Relaxed crystal structures

Ba4TiO6 (I4/mmm), relaxed in r2SCAN:
{"group": "I4/mmm", "cell": {"a": 3.979, "c": 24.367}, "sites": [["Ti", "2a", 0, 0, 0], ["Ba", "4e", 0, 0, 0.4201], ["Ba", "4e", 0, 0, 0.1941], ["O", "4c", 0, 0.5, 0], ["O", "4e", 0, 0, 0.0814], ["O", "4e", 0, 0, 0.3047]]}

TiSn4O6 (P-421c), relaxed in r2SCAN:
{"group": "P-42_1c", "cell": {"a": 12.136, "c": 5.891}, "sites": [["Ti", "4d", 0, 0.5, 0.1669], ["Sn", "8e", 0.2619, 0.0959, 0.0719], ["Sn", "8e", 0.1081, 0.2546, 0.4356], ["O", "8e", 0.3819, 0.1095, 0.3349], ["O", "8e", 0.2233, 0.2629, 0.1645], ["O", "8e", 0.0815, 0.4286, 0.4171]]}

HfSn4O6 (P-421c), relaxed in r2SCAN:
{"group": "P-42_1c", "cell": {"a": 12.446, "c": 6.178}, "sites": [["Hf", "4d", 0, 0.5, 0.1569], ["Sn", "8e", 0.2633, 0.1017, 0.0845], ["Sn", "8e", 0.1137, 0.2558, 0.4235], ["O", "8e", 0.3775, 0.1148, 0.3455], ["O", "8e", 0.2218, 0.2649, 0.1534], ["O", "8e", 0.0826, 0.4249, 0.4063]]}

TiSn4O6 (P-421c), relaxed in PBEsol:
{"group": "P-42_1c", "cell": {"a": 12.104, "c": 5.882}, "sites": [["Ti", "4d", 0, 0.5, 0.1646], ["Sn", "8e", 0.2617, 0.0948, 0.0738], ["Sn", "8e", 0.1072, 0.255, 0.4352], ["O", "8e", 0.3821, 0.1092, 0.3369], ["O", "8e", 0.2239, 0.2632, 0.1656], ["O", "8e", 0.0828, 0.4299, 0.4161]]}

Ra4TiO6 (I4/mmm), relaxed in r2SCAN:
{"group": "I4/mmm", "cell": {"a": 4.061, "c": 25.271}, "sites": [["Ti", "2a", 0, 0, 0], ["Ra", "4e", 0, 0, 0.4211], ["Ra", "4e", 0, 0, 0.1936], ["O", "4c", 0, 0.5, 0], ["O", "4e", 0, 0, 0.0777], ["O", "4e", 0, 0, 0.3029]]}

Ra4TiO6 (I4/mmm), relaxed in r2SCANh:
{"group": "I4/mmm", "cell": {"a": 4.051, "c": 25.229}, "sites": [["Ti", "2a", 0, 0, 0], ["Ra", "4e", 0, 0, 0.4211], ["Ra", "4e", 0, 0, 0.1936], ["O", "4c", 0, 0.5, 0], ["O", "4e", 0, 0, 0.0775], ["O", "4e", 0, 0, 0.3027]]}

Ra4TiO6 (Cmcm), relaxed in r2SCAN:
{"group": "Cmcm", "cell": {"a": 5.772, "b": 5.793, "c": 25.128}, "sites": [["Ti", "4c", 0, 0.2667, 0.25], ["Ra", "8f", 0, 0.7511, 0.3292], ["Ra", "8f", 0, 0.2503, 0.4436], ["O", "8f", 0, 0.2359, 0.3281], ["O", "8f", 0, 0.7521, 0.4468], ["O", "8g", 0.243, 0.484, 0.25]]}

Ra4ThO6 (R-3c), relaxed in r2SCAN:
{"group": "R-3c", "cell": {"a": 11.026, "c": 13.486}, "sites": [["Ra", "6a", 0, 0, 0.25], ["Ra", "18e", 0.3515, 0, 0.25], ["Th", "6b", 0, 0, 0], ["O", "36f", 0.0286, 0.1843, 0.3984]]}

Sn4NbO6 (P21212), relaxed in r2SCAN:
{"group": "P2_12_12", "cell": {"a": 12.423, "b": 12.534, "c": 5.845}, "sites": [["Nb", "2b", 0, 0.5, 0.9419], ["Nb", "2b", 0, 0.5, 0.3996], ["Sn", "4c", 0.2529, 0.0891, 0.8176], ["Sn", "4c", 0.1047, 0.2447, 0.1928], ["Sn", "4c", 0.1054, 0.7283, 0.68], ["Sn", "4c", 0.2659, 0.8752, 0.3099], ["O", "4c", 0.3753, 0.101, 0.0796], ["O", "4c", 0.2165, 0.2475, 0.9191], ["O", "4c", 0.0907, 0.4112, 0.1706], ["O", "4c", 0.1159, 0.6107, 0.4124], ["O", "4c", 0.2689, 0.758, 0.5757], ["O", "4c", 0.4318, 0.9094, 0.3295]]}

Ba4MnO6 (I4/mmm), relaxed in r2SCAN:
{"group": "I4/mmm", "cell": {"a": 3.924, "c": 24.283}, "sites": [["Mn", "2a", 0, 0, 0], ["Ba", "4e", 0, 0, 0.4217], ["Ba", "4e", 0, 0, 0.1933], ["O", "4c", 0, 0.5, 0], ["O", "4e", 0, 0, 0.0792], ["O", "4e", 0, 0, 0.304]]}

Ra4RuO6 (I4/mmm), relaxed in r2SCAN:
{"group": "I4/mmm", "cell": {"a": 4.061, "c": 25.259}, "sites": [["Ru", "2a", 0, 0, 0], ["Ra", "4e", 0, 0, 0.4208], ["Ra", "4e", 0, 0, 0.1937], ["O", "4c", 0, 0.5, 0], ["O", "4e", 0, 0, 0.0811], ["O", "4e", 0, 0, 0.3036]]}

Ra4TiO6 (R-3c), relaxed in r2SCAN:
{"group": "R-3c", "cell": {"a": 10.474, "c": 13.192}, "sites": [["Ra", "6a", 0, 0, 0.25], ["Ra", "18e", 0.3692, 0, 0.25], ["Ti", "6b", 0, 0, 0], ["O", "36f", 0.0186, 0.1663, 0.4109]]}

Ra4TiO6 (Amm2), relaxed in r2SCAN:
{"group": "Amm2", "cell": {"a": 25.131, "b": 5.777, "c": 5.797}, "sites": [["Ra", "2a", 0, 0, 0], ["Ra", "4c", 0.1591, 0, -0.0011], ["Ra", "4c", 0.2739, 0, 0.4971], ["Ra", "4c", 0.3868, 0, -0.0033], ["Ra", "2b", 0.5, 0, 0.4967], ["Ti", "4c", 0.0813, 0, 0.5166], ["O", "2a", 0, 0, 0.485], ["O", "8f", 0.0814, 0.2418, 0.7298], ["O", "4c", 0.1583, 0, 0.4839], ["O", "4c", 0.2761, 0, 0.0001], ["O", "4c", 0.3856, 0, 0.4964], ["O", "2b", 0.5, 0, 0.0011]]}

Ra4TiO6 (C2/m), relaxed in r2SCAN:
{"group": "C2/m", "cell": {"a": 5.792, "b": 5.772, "c": 25.143, "beta": 90}, "sites": [["Ti", "4i", 0.267, 0, 0.1369], ["Ra", "4i", 0.7517, 0, 0.0578], ["Ra", "4i", 0.7512, 0, 0.216], ["Ra", "4i", 0.25, 0, 0.3303], ["Ra", "4i", 0.7497, 0, 0.4433], ["O", "4i", 0.2361, 0, 0.0591], ["O", "8j", 0.4844, 0.2432, 0.1368], ["O", "4i", 0.2364, 0, 0.2151], ["O", "4i", 0.751, 0, 0.3329], ["O", "4i", 0.2496, 0, 0.4412]]}
